Relaxed structures: Fm-3m PbS(100) on Pnma SrZrO3(010)

2 cells of PbS(100) on 1 of SrZrO3(010), with [010] along [001]; the film is strained by −2.0% and −2.7% in the plane and +0.9% along its normal. The learned potential PET-MAD placed the film on the substrate, for up to three pairs of terminations. DFT then relaxed up to 6 Å on each side of the interface, with the rest of the substrate held and the rest of the film rigid, and the same atoms of each slab alone.

The interface (30 O, 16 Pb, 16 S, 10 Sr and 10 Zr atoms), relaxed in r2SCAN+rVV10:
82
Lattice="5.782 0 0 0 5.8258 0 0 0 56" pbc="T T F"
O 3.272 2.736 7.047
O 5.402 5.648 7.046
Sr 3.007 0.238 7.191
Sr 5.671 3.154 7.195
O 1.163 1.737 8.793
O 1.73 4.651 8.792
Zr 0.014 0.02 9.047
Zr 2.879 2.931 9.047
O 4.058 1.171 9.348
O 4.616 4.085 9.349
O 0.414 0.118 11.143
O 2.478 3.032 11.144
Sr 5.761 2.729 11.158
Sr 2.914 5.641 11.157
O 4.118 1.238 12.869
O 4.555 4.151 12.869
Zr 0 0 13.182
Zr 2.891 2.913 13.182
O 1.227 1.675 13.495
O 1.664 4.588 13.495
Sr 2.855 0.178 15.232
O 3.312 2.806 15.232
Sr 0.036 3.091 15.232
O 5.361 5.718 15.232
O 1.227 1.675 16.97
O 1.664 4.588 16.97
Zr 0 0 17.283
Zr 2.891 2.913 17.283
O 4.118 1.238 17.596
O 4.555 4.151 17.596
O 0.42 0.107 19.334
Sr 5.746 2.735 19.334
O 2.47 3.02 19.334
Sr 2.927 5.648 19.334
O 4.129 1.247 21.059
O 4.545 4.159 21.058
Zr 2.887 2.909 21.373
Zr 0.003 5.821 21.373
O 1.236 1.664 21.696
O 1.656 4.578 21.695
O 3.302 2.812 23.428
O 5.371 5.723 23.428
Sr 2.843 0.173 23.469
Sr 0.046 3.085 23.469
O 1.268 1.604 25.163
O 1.623 4.517 25.164
Zr 5.75 0.028 25.43
Zr 2.922 2.941 25.429
O 4.046 1.149 25.646
O 4.627 4.061 25.647
Pb 3.004 0.117 27.855
Pb 5.665 3.03 27.852
S 0.082 0.014 28.128
S 2.808 2.928 28.128
S 2.921 0.068 30.916
S 5.742 2.98 30.917
Pb 0.017 0.07 31.028
Pb 2.863 2.983 31.028
Pb 2.887 0.067 33.985
S 5.778 0.067 33.985
S 2.887 2.979 33.985
Pb 5.778 2.979 33.985
S 2.887 0.067 36.983
Pb 5.778 0.067 36.983
Pb 2.887 2.979 36.983
S 5.778 2.979 36.983
Pb 2.887 0.067 39.98
S 5.778 0.067 39.98
S 2.887 2.979 39.98
Pb 5.778 2.979 39.98
S 2.887 0.067 42.978
Pb 5.778 0.067 42.978
Pb 2.887 2.979 42.978
S 5.778 2.979 42.978
Pb 2.89 0.064 46.084
Pb 5.781 2.977 46.084
S 0.001 0.061 46.152
S 2.892 2.974 46.152
S 2.891 0.061 48.878
S 0.001 2.974 48.878
Pb 5.779 0.06 48.963
Pb 2.888 2.973 48.963

The strained slab of Fm-3m PbS(100) alone (16 Pb and 16 S atoms), relaxed in r2SCAN+rVV10:
32
Lattice="5.782 0 0 0 5.8258 0 0 0 34.56" pbc="T T F"
Pb 2.887 0.059 6.798
Pb 5.778 2.971 6.798
S 0 0.06 6.884
S 2.891 2.973 6.884
S 2.891 0.06 9.609
S 0 2.973 9.609
Pb 5.78 0.063 9.676
Pb 2.889 2.976 9.676
Pb 2.886 0.065 12.784
S 5.777 0.065 12.784
S 2.886 2.978 12.784
Pb 5.777 2.978 12.784
S 2.886 0.065 15.782
Pb 5.777 0.065 15.782
Pb 2.886 2.978 15.782
S 5.777 2.978 15.782
Pb 2.886 0.065 18.779
S 5.777 0.065 18.779
S 2.886 2.978 18.779
Pb 5.777 2.978 18.779
S 2.886 0.065 21.777
Pb 5.777 0.065 21.777
Pb 2.886 2.978 21.777
S 5.777 2.978 21.777
Pb 2.889 0.063 24.884
Pb 5.78 2.976 24.884
S 0 0.06 24.951
S 2.891 2.973 24.951
S 2.891 0.06 27.677
S 0 2.973 27.677
Pb 5.778 0.058 27.762
Pb 2.887 2.971 27.762

The interface (30 O, 16 Pb, 16 S, 10 Sr and 10 Zr atoms), relaxed in r2SCAN+rVV10:
82
Lattice="5.782 0 0 0 5.8258 0 0 0 56" pbc="T T F"
O 4.189 1.306 6.868
O 4.484 4.22 6.863
Zr 5.714 0.023 7.14
Zr 2.957 2.938 7.14
O 1.35 1.535 7.363
O 1.542 4.449 7.365
Sr 2.829 0.134 8.984
Sr 0.061 3.045 8.982
O 3.302 2.832 9.094
O 5.373 5.742 9.094
O 1.225 1.672 10.82
O 1.665 4.585 10.822
Zr 2.884 2.901 11.152
Zr 0.005 5.813 11.153
O 4.118 1.238 11.451
O 4.555 4.151 11.451
O 0.42 0.107 13.189
Sr 5.746 2.735 13.189
O 2.47 3.02 13.189
Sr 2.927 5.648 13.189
O 4.118 1.238 14.927
O 4.555 4.151 14.927
Zr 0 0 15.24
Zr 2.891 2.913 15.24
O 1.227 1.675 15.553
O 1.664 4.588 15.553
Sr 2.855 0.178 17.29
O 3.312 2.806 17.29
Sr 0.036 3.091 17.29
O 5.361 5.718 17.29
O 1.227 1.675 19.028
O 1.664 4.588 19.028
Zr 0 0 19.341
Zr 2.891 2.913 19.341
O 4.118 1.238 19.654
O 4.555 4.151 19.654
O 0.409 0.105 21.387
Sr 5.754 2.736 21.376
O 2.482 3.018 21.387
Sr 2.919 5.648 21.376
O 4.104 1.226 23.174
O 4.567 4.14 23.173
Zr 0.016 0.012 23.462
Zr 2.874 2.925 23.462
O 1.196 1.708 23.69
O 1.693 4.62 23.69
Sr 2.972 0.176 25.316
Sr 5.701 3.091 25.316
O 3.211 2.794 25.506
O 5.461 5.706 25.506
Pb 5.724 0 28.095
Pb 2.947 2.913 28.095
S 2.855 0.006 28.204
S 0.035 2.919 28.204
S 5.768 0.006 31.149
S 2.906 2.917 31.149
Pb 2.878 0.006 31.193
Pb 0.014 2.921 31.193
S 2.89 0.011 34.157
Pb 5.78 0.011 34.157
Pb 2.89 2.924 34.157
S 5.78 2.924 34.157
Pb 2.89 0.011 37.155
S 5.78 0.011 37.155
S 2.89 2.924 37.155
Pb 5.78 2.924 37.155
S 2.89 0.011 40.152
Pb 5.78 0.011 40.152
Pb 2.89 2.924 40.152
S 5.78 2.924 40.152
Pb 2.89 0.011 43.15
S 5.78 0.011 43.15
S 2.89 2.924 43.15
Pb 5.78 2.924 43.15
Pb 0.002 0.009 46.256
S 2.894 0.006 46.324
S 0.003 2.919 46.324
Pb 2.893 2.922 46.256
S 0.003 0.006 49.05
S 2.894 2.919 49.05
Pb 2.891 0.004 49.135
Pb 0 2.917 49.135
